Relaxed structures from a DFT study of Al substituting for Co at the Σ9 (221)[1-10] symmetric tilt grain boundary in fluorite CoSi2

They can include metastable forms and reference structures, such as a clean host or a free molecule. Learned potentials proposed many of the starting structures, and made any amorphous part.

A periodic cell (AlCo83Si168), relaxed in r2SCAN with the first 42 atoms held:
252
Lattice="11.276 0 0 0 11.276 0 0 0 24.9794" pbc="T T T"
Si 0.94 6.16 0.242
Si 4.698 6.16 0.242
Si 8.457 6.16 0.242
Co 2.819 4.987 0.597
Co 6.578 4.987 0.597
Co 10.336 4.987 0.597
Si 0.94 3.656 0.816
Si 4.698 3.656 0.816
Si 8.457 3.656 0.816
Si 2.819 9.243 1.074
Si 6.578 9.243 1.074
Si 10.336 9.243 1.074
Co 0.94 8.095 1.354
Co 4.698 8.095 1.354
Co 8.457 8.095 1.354
Si 2.819 6.859 1.876
Si 6.578 6.859 1.876
Si 10.336 6.859 1.876
Si 0.94 1.265 1.994
Si 4.698 1.265 1.994
Si 8.457 1.265 1.994
Si 0.94 6.903 22.986
Si 4.698 6.903 22.986
Si 8.457 6.903 22.986
Si 2.819 1.221 23.104
Si 6.578 1.221 23.104
Si 10.336 1.221 23.104
Co 0.94 2.457 23.626
Co 4.698 2.457 23.626
Co 8.457 2.457 23.626
Si 2.819 3.605 23.905
Si 6.578 3.605 23.905
Si 10.336 3.605 23.905
Si 0.94 9.294 24.164
Si 4.698 9.294 24.164
Si 8.457 9.294 24.164
Co 2.819 10.625 24.382
Co 6.578 10.625 24.382
Co 10.336 10.625 24.382
Si 0.94 0.522 24.738
Si 4.698 0.522 24.738
Si 8.457 0.522 24.738
Co 2.821 0.006 2.097
Co 6.578 0.003 2.103
Co 10.336 0.006 2.097
Si 2.818 4.386 2.747
Si 6.579 4.385 2.746
Si 10.339 4.386 2.748
Si 0.941 9.987 2.708
Si 4.698 9.985 2.711
Si 8.459 9.986 2.712
Co 0.94 3.138 3.122
Co 4.699 3.137 3.106
Co 8.458 3.137 3.107
Si 2.821 1.873 3.571
Si 6.579 1.872 3.571
Si 10.337 1.873 3.571
Si 0.941 7.503 3.603
Si 4.696 7.502 3.611
Si 8.462 7.502 3.611
Co 2.816 6.268 4.069
Co 6.579 6.271 4.069
Co 10.341 6.269 4.069
Si 2.82 10.669 4.403
Si 6.58 10.663 4.408
Si 10.342 10.669 4.403
Si 0.941 5.004 4.517
Si 4.7 5.007 4.487
Si 8.459 5.007 4.488
Co 0.944 9.419 4.868
Co 4.696 9.417 4.878
Co 8.466 9.418 4.878
Si 4.703 2.525 5.348
Si 8.461 2.524 5.348
Si 0.945 2.538 5.37
Si 2.821 8.159 5.377
Si 6.582 8.165 5.368
Si 10.343 8.16 5.377
Co 2.823 1.264 5.761
Co 6.583 1.26 5.76
Co 10.343 1.264 5.762
Si 0.946 0.007 6.215
Si 4.704 0.008 6.218
Si 8.463 0.008 6.219
Si 2.833 5.639 6.25
Si 6.583 5.644 6.262
Si 10.333 5.64 6.251
Co 4.704 4.382 6.708
Co 8.464 4.382 6.709
Co 0.946 4.394 6.777
Si 2.838 3.111 7.128
Si 6.585 3.115 7.121
Si 10.332 3.111 7.129
Si 0.947 8.794 7.074
Si 4.703 8.778 7.091
Si 8.467 8.779 7.091
Co 2.815 7.515 7.595
Co 6.586 7.533 7.578
Co 10.356 7.516 7.595
Si 2.83 0.641 7.986
Si 6.587 0.641 7.988
Si 10.346 0.641 7.987
Si 0.948 6.302 8.002
Si 4.722 6.272 8.03
Si 8.453 6.272 8.03
Co 0.951 10.651 8.414
Co 4.708 10.654 8.417
Co 8.469 10.656 8.417
Si 0.95 3.709 8.914
Si 4.735 3.764 8.879
Si 8.44 3.764 8.88
Si 2.833 9.431 8.87
Si 6.589 9.426 8.879
Si 10.345 9.432 8.87
Co 2.835 2.502 9.386
Co 6.588 2.508 9.387
Co 10.341 2.502 9.387
Si 0.95 1.248 9.744
Si 4.715 1.252 9.746
Si 8.46 1.252 9.747
Si 2.891 6.977 9.745
Si 10.287 6.976 9.745
Si 6.589 6.967 9.751
Co 4.731 5.683 10.299
Co 8.446 5.683 10.3
Si 6.588 4.409 10.477
Si 3.005 4.311 10.554
Si 10.173 4.312 10.555
Si 0.952 10.091 10.604
Si 4.718 10.06 10.618
Si 8.462 10.06 10.618
Al 0.951 5.557 10.817
Co 2.839 8.824 11.132
Co 10.342 8.824 11.132
Co 6.59 8.834 11.158
Si 4.729 7.67 11.425
Si 8.452 7.67 11.426
Si 0.953 7.856 11.604
Si 2.835 1.968 11.707
Si 6.589 1.993 11.685
Si 10.344 1.969 11.708
Co 0.951 0.66 11.899
Co 4.707 0.651 11.9
Co 8.47 0.651 11.9
Si 2.831 10.751 12.263
Si 6.589 10.767 12.263
Si 10.348 10.751 12.262
Si 6.593 5.067 12.736
Si 2.82 5.06 12.778
Si 10.364 5.06 12.779
Co 4.708 6.247 13.075
Co 8.476 6.248 13.075
Co 0.954 6.305 13.114
Si 2.87 7.595 13.324
Si 6.591 7.577 13.3
Si 10.311 7.594 13.325
Si 0.954 2.018 13.594
Si 4.709 2.008 13.591
Si 8.473 2.008 13.591
Co 2.832 3.152 13.911
Co 6.591 3.152 13.871
Co 10.35 3.151 13.911
Si 0.952 4.401 14.399
Si 4.718 4.389 14.381
Si 8.462 4.389 14.382
Si 2.836 9.988 14.493
Si 6.59 9.976 14.48
Si 10.345 9.988 14.493
Co 0.952 11.241 14.593
Co 4.716 11.242 14.599
Co 8.463 11.242 14.599
Si 2.831 1.256 15.229
Si 6.589 1.263 15.222
Si 10.348 1.255 15.23
Si 4.715 6.863 15.235
Si 8.466 6.864 15.235
Si 0.952 6.866 15.295
Co 2.835 8.113 15.604
Co 6.589 8.109 15.594
Co 10.343 8.113 15.605
Si 2.831 3.758 16.143
Si 6.59 3.757 16.122
Si 10.348 3.758 16.143
Si 0.95 9.381 16.071
Si 4.713 9.379 16.071
Si 8.463 9.379 16.071
Co 0.95 4.988 16.595
Co 4.71 4.993 16.573
Co 8.467 4.993 16.572
Si 0.95 0.59 16.911
Si 4.711 0.59 16.91
Si 8.464 0.59 16.91
Si 2.834 6.253 17.008
Si 6.588 6.255 17.001
Si 10.341 6.253 17.008
Co 2.829 1.835 17.393
Co 6.587 1.842 17.387
Co 10.344 1.835 17.393
Si 6.586 8.73 17.844
Si 0.948 3.096 17.896
Si 4.707 3.104 17.888
Si 8.465 3.104 17.887
Si 2.829 8.732 17.851
Si 10.343 8.732 17.851
Co 0.947 9.996 18.256
Co 4.706 9.996 18.257
Co 8.462 9.996 18.257
Si 2.825 11.246 18.724
Si 10.342 11.246 18.724
Si 6.584 11.25 18.721
Si 0.947 5.632 18.777
Si 4.707 5.631 18.765
Si 8.463 5.631 18.765
Co 2.827 6.885 19.224
Co 6.584 6.885 19.221
Co 10.341 6.885 19.225
Si 2.825 2.503 19.602
Si 6.583 2.504 19.598
Si 10.341 2.503 19.602
Si 0.945 8.15 19.633
Si 4.704 8.15 19.632
Si 8.46 8.15 19.632
Co 0.944 3.763 20.105
Co 4.703 3.765 20.1
Co 8.461 3.765 20.1
Si 0.943 10.63 20.478
Si 4.702 10.632 20.478
Si 8.46 10.632 20.479
Si 2.822 5.015 20.576
Si 6.581 5.015 20.573
Si 10.34 5.015 20.575
Co 2.821 0.618 20.912
Co 6.58 0.62 20.91
Co 10.339 0.618 20.912
Si 0.941 1.849 21.369
Si 4.699 1.851 21.368
Si 8.459 1.851 21.368
Si 2.822 7.506 21.407
Si 6.58 7.505 21.406
Si 10.338 7.505 21.408
Co 0.941 8.771 21.872
Co 4.7 8.771 21.872
Co 8.458 8.771 21.872
Si 2.819 10.014 22.237
Si 6.578 10.015 22.236
Si 10.337 10.014 22.237
Si 0.941 4.343 22.268
Si 4.7 4.343 22.265
Si 8.458 4.343 22.265
Co 2.82 5.64 22.877
Co 6.578 5.64 22.877
Co 10.337 5.64 22.877

A periodic cell (AlCo83Si168), relaxed in r2SCAN with the first 42 atoms held:
252
Lattice="11.276 0 0 0 11.276 0 0 0 24.9794" pbc="T T T"
Si 0.94 6.16 0.242
Si 4.698 6.16 0.242
Si 8.457 6.16 0.242
Co 2.819 4.987 0.597
Co 6.578 4.987 0.597
Co 10.336 4.987 0.597
Si 0.94 3.656 0.816
Si 4.698 3.656 0.816
Si 8.457 3.656 0.816
Si 2.819 9.243 1.074
Si 6.578 9.243 1.074
Si 10.336 9.243 1.074
Co 0.94 8.095 1.354
Co 4.698 8.095 1.354
Co 8.457 8.095 1.354
Si 2.819 6.859 1.876
Si 6.578 6.859 1.876
Si 10.336 6.859 1.876
Si 0.94 1.265 1.994
Si 4.698 1.265 1.994
Si 8.457 1.265 1.994
Si 0.94 6.903 22.986
Si 4.698 6.903 22.986
Si 8.457 6.903 22.986
Si 2.819 1.221 23.104
Si 6.578 1.221 23.104
Si 10.336 1.221 23.104
Co 0.94 2.457 23.626
Co 4.698 2.457 23.626
Co 8.457 2.457 23.626
Si 2.819 3.605 23.905
Si 6.578 3.605 23.905
Si 10.336 3.605 23.905
Si 0.94 9.294 24.164
Si 4.698 9.294 24.164
Si 8.457 9.294 24.164
Co 2.819 10.625 24.382
Co 6.578 10.625 24.382
Co 10.336 10.625 24.382
Si 0.94 0.522 24.738
Si 4.698 0.522 24.738
Si 8.457 0.522 24.738
Co 2.822 0.01 2.082
Co 6.58 0.006 2.095
Co 10.339 0.006 2.096
Si 2.825 4.381 2.747
Si 6.585 4.379 2.745
Si 10.339 4.38 2.747
Si 0.945 9.986 2.706
Si 4.703 9.986 2.706
Si 8.461 9.983 2.709
Co 0.943 3.134 3.105
Co 4.706 3.134 3.106
Co 8.461 3.132 3.111
Si 2.825 1.871 3.568
Si 6.583 1.868 3.573
Si 10.341 1.87 3.574
Si 0.946 7.494 3.609
Si 4.708 7.495 3.609
Si 8.465 7.494 3.61
Co 2.827 6.264 4.073
Co 6.586 6.259 4.071
Co 10.345 6.262 4.073
Si 2.833 10.66 4.388
Si 6.59 10.659 4.401
Si 10.348 10.659 4.4
Si 0.949 4.997 4.496
Si 4.707 4.997 4.497
Si 8.468 4.995 4.499
Co 0.954 9.41 4.867
Co 4.713 9.411 4.868
Co 8.472 9.41 4.874
Si 0.958 2.517 5.347
Si 4.715 2.517 5.348
Si 8.473 2.514 5.355
Si 2.836 8.149 5.376
Si 6.596 8.149 5.372
Si 10.351 8.149 5.379
Co 2.839 1.25 5.748
Co 6.592 1.247 5.762
Co 10.355 1.25 5.762
Si 0.96 0.001 6.202
Si 4.716 11.27 6.22
Si 8.475 11.273 6.214
Si 2.838 5.627 6.26
Si 6.598 5.614 6.26
Si 10.358 5.623 6.265
Co 0.964 4.362 6.718
Co 4.71 4.362 6.722
Co 8.482 4.366 6.727
Si 2.838 3.092 7.137
Si 6.598 3.105 7.124
Si 10.362 3.101 7.139
Si 0.953 8.751 7.06
Si 4.74 8.753 7.061
Si 8.48 8.76 7.085
Co 2.851 7.503 7.602
Co 6.61 7.492 7.589
Co 10.359 7.498 7.601
Si 2.847 0.642 7.96
Si 6.597 0.627 7.983
Si 10.37 0.632 7.983
Si 0.961 6.232 8.037
Si 4.745 6.234 8.035
Si 8.484 6.24 8.064
Co 0.979 10.636 8.385
Co 4.713 10.622 8.42
Co 8.489 10.647 8.412
Si 2.854 9.419 8.77
Si 6.62 9.407 8.841
Si 0.979 3.746 8.906
Si 4.709 3.755 8.914
Si 8.495 3.754 8.92
Si 10.351 9.412 8.854
Co 2.833 2.459 9.41
Co 6.589 2.51 9.37
Co 10.389 2.487 9.402
Si 4.736 1.24 9.736
Si 8.477 1.266 9.709
Si 2.896 6.885 9.707
Si 0.959 1.211 9.794
Si 6.612 6.913 9.759
Si 10.358 6.91 9.761
Co 0.995 5.614 10.36
Co 8.5 5.632 10.368
Co 4.713 5.651 10.373
Si 2.859 4.325 10.521
Si 6.604 4.384 10.491
Si 10.383 4.367 10.51
Si 1.023 9.997 10.474
Si 4.718 10.004 10.575
Si 8.48 10.041 10.595
Si 1.125 7.658 11.132
Co 6.602 8.8 11.112
Co 10.431 8.814 11.174
Si 4.652 7.712 11.36
Si 8.496 7.664 11.396
Si 2.798 1.889 11.685
Si 10.398 1.913 11.662
Si 6.551 1.983 11.663
Co 4.71 0.589 11.883
Co 8.435 0.686 11.851
Co 0.977 0.398 11.965
Si 2.966 10.589 12.204
Si 6.618 10.74 12.225
Si 10.168 10.757 12.296
Si 6.5 5.139 12.72
Si 2.726 5.169 12.703
Si 10.359 5.182 12.712
Al 0.875 9.318 13.012
Co 8.407 6.286 13.082
Co 4.619 6.363 13.06
Co 0.934 6.579 13.058
Si 6.551 7.626 13.292
Si 10.178 7.601 13.398
Si 0.932 1.965 13.53
Si 4.662 2.029 13.532
Si 8.445 2.073 13.522
Si 2.871 7.593 13.562
Co 2.763 3.201 13.779
Co 6.538 3.198 13.821
Co 10.37 3.201 13.78
Si 4.652 4.443 14.326
Si 8.446 4.414 14.338
Si 0.922 4.503 14.316
Co 8.445 0.024 14.538
Si 2.871 10.01 14.538
Si 6.558 10.023 14.469
Co 4.689 0.019 14.621
Si 10.258 10.052 14.604
Co 0.92 11.189 14.632
Si 2.794 1.303 15.181
Si 6.566 1.311 15.189
Si 10.334 1.323 15.182
Si 8.431 6.886 15.249
Si 0.938 6.922 15.316
Si 4.697 6.889 15.269
Co 6.564 8.146 15.59
Co 2.835 8.155 15.74
Co 10.303 8.15 15.657
Si 2.802 3.774 16.069
Si 6.565 3.779 16.082
Si 10.333 3.781 16.072
Si 4.715 9.42 16.11
Si 8.407 9.411 16.088
Si 0.934 9.388 16.164
Co 0.931 5.014 16.537
Co 4.684 4.998 16.544
Co 8.45 4.998 16.543
Si 0.93 0.612 16.927
Si 4.692 0.626 16.909
Si 8.447 0.625 16.888
Si 2.817 6.252 17.035
Si 6.568 6.266 16.99
Si 10.318 6.262 17.011
Co 2.804 1.869 17.355
Co 6.574 1.872 17.364
Co 10.328 1.871 17.353
Si 0.929 3.139 17.87
Si 4.688 3.125 17.87
Si 8.45 3.129 17.874
Si 2.818 8.773 17.935
Si 6.567 8.751 17.858
Si 10.323 8.761 17.89
Co 0.925 10.032 18.309
Co 4.705 10.037 18.282
Co 8.44 10.032 18.256
Si 2.815 0.009 18.719
Si 6.574 0.015 18.719
Si 10.318 0.012 18.717
Si 8.451 5.636 18.747
Si 0.933 5.637 18.751
Si 4.693 5.635 18.751
Co 2.814 6.888 19.243
Co 6.572 6.893 19.21
Co 10.328 6.893 19.225
Si 2.812 2.515 19.581
Si 6.574 2.517 19.585
Si 10.331 2.515 19.58
Si 0.93 8.156 19.647
Si 4.697 8.162 19.637
Si 8.447 8.166 19.627
Co 0.934 3.772 20.092
Co 4.693 3.77 20.091
Co 8.454 3.774 20.092
Si 4.697 10.649 20.497
Si 8.45 10.646 20.481
Si 0.934 10.651 20.509
Si 2.814 5.017 20.578
Si 6.573 5.022 20.565
Si 10.331 5.022 20.572
Co 2.816 0.638 20.911
Co 6.575 0.637 20.911
Co 10.327 0.637 20.91
Si 0.933 1.865 21.367
Si 4.694 1.865 21.368
Si 8.451 1.867 21.367
Si 2.817 7.509 21.421
Si 6.576 7.508 21.403
Si 10.333 7.509 21.411
Co 0.936 8.776 21.881
Co 4.697 8.775 21.875
Co 8.453 8.775 21.87
Si 2.816 10.024 22.234
Si 6.575 10.024 22.233
Si 10.329 10.024 22.233
Si 0.938 4.344 22.262
Si 4.697 4.345 22.261
Si 8.456 4.346 22.261
Co 2.818 5.639 22.885
Co 6.577 5.639 22.871
Co 10.337 5.64 22.879

A periodic cell (AlCo83Si168), relaxed in r2SCAN with the first 42 atoms held:
252
Lattice="11.276 0 0 0 11.276 0 0 0 24.9794" pbc="T T T"
Si 0.94 6.16 0.242
Si 4.698 6.16 0.242
Si 8.457 6.16 0.242
Co 2.819 4.987 0.597
Co 6.578 4.987 0.597
Co 10.336 4.987 0.597
Si 0.94 3.656 0.816
Si 4.698 3.656 0.816
Si 8.457 3.656 0.816
Si 2.819 9.243 1.074
Si 6.578 9.243 1.074
Si 10.336 9.243 1.074
Co 0.94 8.095 1.354
Co 4.698 8.095 1.354
Co 8.457 8.095 1.354
Si 2.819 6.859 1.876
Si 6.578 6.859 1.876
Si 10.336 6.859 1.876
Si 0.94 1.265 1.994
Si 4.698 1.265 1.994
Si 8.457 1.265 1.994
Si 0.94 6.903 22.986
Si 4.698 6.903 22.986
Si 8.457 6.903 22.986
Si 2.819 1.221 23.104
Si 6.578 1.221 23.104
Si 10.336 1.221 23.104
Co 0.94 2.457 23.626
Co 4.698 2.457 23.626
Co 8.457 2.457 23.626
Si 2.819 3.605 23.905
Si 6.578 3.605 23.905
Si 10.336 3.605 23.905
Si 0.94 9.294 24.164
Si 4.698 9.294 24.164
Si 8.457 9.294 24.164
Co 2.819 10.625 24.382
Co 6.578 10.625 24.382
Co 10.336 10.625 24.382
Si 0.94 0.522 24.738
Si 4.698 0.522 24.738
Si 8.457 0.522 24.738
Co 2.82 0.004 2.1
Co 6.578 0.004 2.095
Co 10.337 0.004 2.1
Si 2.818 4.382 2.746
Si 6.577 4.38 2.745
Si 10.336 4.383 2.747
Si 0.94 9.982 2.708
Si 4.699 9.983 2.706
Si 8.457 9.983 2.707
Co 0.94 3.138 3.104
Co 4.698 3.138 3.103
Co 8.458 3.138 3.103
Si 2.819 1.874 3.568
Si 6.578 1.875 3.559
Si 10.338 1.875 3.568
Si 0.939 7.493 3.61
Si 4.698 7.488 3.609
Si 8.456 7.489 3.61
Co 2.817 6.259 4.072
Co 6.577 6.253 4.073
Co 10.338 6.26 4.073
Si 2.821 10.661 4.401
Si 6.579 10.659 4.397
Si 10.338 10.661 4.401
Si 0.94 4.995 4.513
Si 4.695 4.995 4.506
Si 8.461 4.995 4.508
Co 0.942 9.41 4.871
Co 4.701 9.406 4.868
Co 8.459 9.407 4.869
Si 0.943 2.527 5.346
Si 4.699 2.523 5.343
Si 8.462 2.524 5.345
Si 2.822 8.146 5.374
Si 6.58 8.145 5.368
Si 10.338 8.146 5.377
Co 6.581 1.262 5.74
Co 2.824 1.264 5.753
Co 10.338 1.264 5.753
Si 0.944 0.009 6.185
Si 4.704 0.005 6.183
Si 8.459 0.006 6.183
Si 2.814 5.622 6.265
Si 6.58 5.603 6.265
Si 10.346 5.625 6.267
Co 0.942 4.359 6.742
Co 4.683 4.355 6.736
Co 8.478 4.356 6.738
Si 6.581 3.112 7.11
Si 0.944 8.742 7.069
Si 4.706 8.745 7.073
Si 8.457 8.745 7.074
Si 2.811 3.089 7.168
Si 10.35 3.089 7.168
Co 2.823 7.495 7.595
Co 6.583 7.48 7.58
Co 10.341 7.498 7.6
Si 2.823 0.628 7.959
Si 6.583 0.641 7.95
Si 10.345 0.627 7.959
Si 0.944 6.243 8.07
Si 4.699 6.241 8.062
Si 8.467 6.242 8.065
Co 0.948 10.638 8.356
Co 4.708 10.648 8.37
Co 8.461 10.648 8.369
Si 2.855 9.406 8.828
Si 6.584 9.401 8.81
Si 10.317 9.41 8.834
Si 4.668 3.745 8.925
Si 8.495 3.747 8.927
Si 0.942 3.757 8.93
Co 6.582 2.518 9.345
Co 2.768 2.429 9.472
Co 10.395 2.425 9.472
Si 4.72 1.254 9.671
Si 8.445 1.253 9.668
Si 0.944 1.151 9.793
Si 2.82 6.93 9.767
Si 6.585 6.917 9.751
Si 10.345 6.938 9.773
Co 0.94 5.636 10.374
Co 4.683 5.636 10.354
Co 8.483 5.638 10.361
Si 0.955 9.918 10.407
Si 2.815 4.362 10.507
Si 6.582 4.404 10.466
Si 10.348 4.358 10.508
Si 4.75 10.059 10.534
Si 8.415 10.062 10.533
Co 6.586 8.815 11.084
Co 2.826 8.855 11.13
Co 10.35 8.874 11.144
Si 0.947 7.649 11.421
Si 4.709 7.666 11.388
Si 8.467 7.671 11.393
Si 2.809 1.924 11.734
Si 10.347 1.915 11.735
Si 6.573 2.119 11.694
Co 4.776 0.73 11.826
Co 8.361 0.733 11.822
Si 6.57 10.751 12.214
Si 3.316 10.579 12.424
Si 9.813 10.587 12.44
Al 0.92 11.257 12.391
Si 2.838 5.115 12.73
Si 6.601 5.1 12.729
Si 10.36 5.117 12.728
Co 0.96 6.29 13.099
Co 4.713 6.297 13.075
Co 8.485 6.298 13.078
Si 2.835 7.628 13.31
Si 6.596 7.606 13.279
Si 10.357 7.63 13.314
Si 0.96 2.036 13.618
Si 4.741 2.051 13.56
Si 8.446 2.051 13.557
Co 2.833 3.159 13.824
Co 10.358 3.154 13.816
Co 6.594 3.205 13.907
Si 0.955 4.423 14.371
Si 4.701 4.426 14.364
Si 8.489 4.425 14.364
Si 6.596 9.974 14.441
Co 4.716 11.242 14.501
Co 8.475 11.242 14.503
Si 2.779 10.055 14.598
Si 10.418 10.059 14.596
Co 0.961 0.057 14.814
Si 2.868 1.305 15.23
Si 6.594 1.268 15.191
Si 10.322 1.305 15.229
Si 4.709 6.891 15.232
Si 8.484 6.893 15.233
Si 0.957 6.887 15.252
Co 2.829 8.142 15.613
Co 6.595 8.129 15.589
Co 10.362 8.146 15.613
Si 2.836 3.779 16.103
Si 6.595 3.788 16.13
Si 10.352 3.778 16.099
Si 4.722 9.398 16.059
Si 8.467 9.399 16.061
Si 0.957 9.377 16.159
Co 0.954 5.002 16.565
Co 4.707 5.013 16.563
Co 8.48 5.014 16.563
Si 4.718 0.605 16.895
Si 8.466 0.606 16.895
Si 0.954 0.647 17.03
Si 2.828 6.272 17.002
Si 6.592 6.273 16.99
Si 10.355 6.274 17.001
Co 6.59 1.847 17.36
Co 2.857 1.877 17.393
Co 10.324 1.877 17.391
Si 6.591 8.742 17.84
Si 0.951 3.127 17.887
Si 4.725 3.133 17.886
Si 8.454 3.133 17.886
Si 2.832 8.748 17.869
Si 10.348 8.749 17.869
Co 4.714 10.015 18.242
Co 8.463 10.016 18.243
Co 0.951 10.014 18.312
Si 2.839 11.272 18.728
Si 6.587 11.268 18.721
Si 10.336 11.272 18.727
Si 0.949 5.639 18.76
Si 4.708 5.644 18.76
Si 8.468 5.644 18.759
Co 2.828 6.894 19.225
Co 6.587 6.897 19.215
Co 10.346 6.895 19.225
Si 2.832 2.52 19.605
Si 6.585 2.509 19.586
Si 10.337 2.52 19.604
Si 0.948 8.152 19.648
Si 4.709 8.163 19.625
Si 8.463 8.164 19.625
Co 0.946 3.769 20.1
Co 4.712 3.776 20.099
Co 8.456 3.777 20.098
Si 0.944 10.646 20.511
Si 4.705 10.639 20.474
Si 8.459 10.639 20.474
Si 2.825 5.021 20.573
Si 6.583 5.029 20.573
Si 10.34 5.021 20.572
Co 2.828 0.631 20.914
Co 6.581 0.629 20.907
Co 10.335 0.632 20.913
Si 0.943 1.86 21.371
Si 4.705 1.863 21.368
Si 8.456 1.863 21.368
Si 2.823 7.509 21.411
Si 6.581 7.51 21.405
Si 10.339 7.509 21.411
Co 0.942 8.774 21.883
Co 4.701 8.774 21.868
Co 8.46 8.775 21.869
Si 2.823 10.021 22.235
Si 6.579 10.021 22.233
Si 10.336 10.021 22.235
Si 0.942 4.346 22.265
Si 4.702 4.346 22.266
Si 8.458 4.347 22.265
Co 2.821 5.64 22.876
Co 6.579 5.643 22.877
Co 10.337 5.64 22.876
